Relaxed structures from a DFT study of interstitial Ag in SiO2 (P3221)

They can include metastable forms, forms that only their symmetry keeps from distorting, and reference structures, such as a clean host or a free molecule. Many lattices were held, and may come from another functional. Learned potentials proposed many of the starting structures, and made any amorphous part.

A supercell with the defect (1 Ag, 96 O and 48 Si atoms, charge +2, net moment 1 μB), relaxed in HSE06:
145
Lattice="-12.2981 4.2602 0 -2.4596 -12.7805 0 7.3788 4.2602 10.8321" pbc="T T T"
Si -6.036 -10.558 0
Si -13.526 -6.238 0.013
Si -8.389 -6.079 0.007
Si -10.992 -1.958 0.041
Si -6.076 -2.016 0.024
Si -8.707 2.019 0.042
O -12.01 -6.037 0.539
O -2.151 -6.03 0.633
O -12.011 2.519 0.636
O -7.246 2.478 0.599
O -4.624 -1.771 0.662
O -9.536 -1.704 0.681
O -4.641 -10.386 0.753
O -7.032 -5.881 0.776
O -9.573 -6.777 0.91
O -4.738 1.79 1.022
O -2.148 -10.958 1.241
O -4.606 -6.776 1.162
O -11.995 -2.464 1.198
O -7.087 -2.511 1.177
O -2.161 -2.507 1.152
O -9.658 1.585 1.221
Si -11.006 -6.5 1.71
Si -6.144 1.996 1.748
Si -1.173 -6.527 1.816
Si -3.608 -2.267 1.811
Si -8.532 -2.237 1.827
Si -3.604 -10.793 1.916
Si -6.009 -6.511 1.884
Si -11.1 1.985 1.853
O -11.474 -7.919 2.298
O -6.617 -7.895 2.426
O -1.682 -7.928 2.429
O -9.069 -3.624 2.443
O -6.635 0.621 2.399
O -4.11 -3.646 2.474
O 0.611 -3.603 2.506
O -1.579 0.593 2.587
O -10.865 -5.414 2.866
O 1.407 -1.121 2.949
O -6.062 3.154 2.852
O -3.574 -9.631 3.031
O -1.166 -5.441 3.011
O -8.444 -1.151 3.014
O -3.531 -1.137 2.957
O -5.911 -5.447 3.078
Si -9.919 4.286 3.524
Si -7.574 -8.529 3.566
Si -2.594 -8.501 3.632
Si -9.994 -4.261 3.596
Si -7.501 -0.002 3.622
Si -0.255 -4.294 3.671
Si -5.011 -4.248 3.665
Si -2.611 -0.027 3.664
O 1.481 1.199 4.147
O -8.541 -7.397 4.174
O -3.57 1.126 4.246
O -3.474 -7.324 4.293
O -10.971 -3.174 4.269
O -5.972 -3.114 4.282
O -8.414 1.154 4.261
O -1.192 -3.196 4.38
O -8.93 3.697 4.646
O -9.071 -4.904 4.745
O -4.215 3.609 4.733
O -1.648 -9.124 4.781
O 0.751 -4.915 4.765
O -6.521 -0.604 4.757
O -4.078 -4.82 4.853
O -1.775 -0.681 4.879
Si -8.57 -6.303 5.361
Si 1.295 -6.284 5.404
Si -6.068 -1.994 5.43
Si 1.332 2.249 5.363
Si -8.448 2.336 5.356
Si -3.636 2.258 5.394
Si -3.581 -6.223 5.46
Si -1.208 -2.046 5.503
O -7.081 -6.123 5.949
O -9.535 -1.782 6.012
O -2.167 2.541 5.995
O -7 2.552 6.016
O 0.271 -1.777 6.078
O 2.754 2.492 6.069
O -2.157 -5.952 6.174
O -4.633 -1.814 6.161
O 0.279 1.665 6.439
O 2.818 -2.328 6.52
O -4.609 -6.736 6.6
O 0.323 -6.723 6.627
O -7.081 -2.476 6.584
O -4.588 1.755 6.598
O -7.082 5.999 6.552
O -2.16 -2.541 6.728
Si -6.111 -6.57 7.143
Si -1.145 1.987 7.111
Si -8.551 -2.249 7.2
Si 1.374 -2.173 7.173
Si -6.055 2.015 7.211
Si 3.771 1.993 7.215
Si -1.113 -6.46 7.278
Si -3.623 -2.237 7.316
O -9.036 -3.637 7.849
O 1.001 -3.622 7.805
O -6.623 0.638 7.828
O -1.731 0.644 7.786
O 3.255 0.62 7.875
O -4.124 4.863 7.865
O -1.637 -7.78 8.005
O -4.1 -3.616 8.115
O -6.146 -5.37 8.252
O 3.787 -5.372 8.345
O -0.979 3.089 8.274
O -0.979 -5.263 8.427
O 1.368 -1.118 8.39
O -5.997 3.109 8.393
O 3.849 3.121 8.364
O -3.521 -1.137 8.488
Si 2.328 -8.524 9.003
Si -5.295 -4.293 9.019
Si 0.15 -4.229 8.984
Si -7.563 0.022 8.985
Si 2.323 0.017 9.04
Si -2.59 0.077 9.014
Si -0.133 4.21 9.026
Si -5.071 4.258 9.029
O 1.399 -7.367 9.637
O -6.155 -3.175 9.737
O 3.813 -3.104 9.655
O -0.81 -3.027 9.676
O 1.372 1.146 9.678
O -3.513 1.172 9.719
O -1.2 5.254 9.672
O -6 5.414 9.651
Ag -2.572 -4.061 9.929
O -6.635 -0.63 10.14
O -1.549 -0.515 10.122
O -4.348 -5.069 10.182
O 0.972 -4.853 10.187
O 3.234 -0.615 10.208
O 0.764 3.627 10.221
O 5.704 3.648 10.181
O -4.134 3.667 10.204
Si 3.771 -1.998 10.829
Si 6.206 2.259 10.819
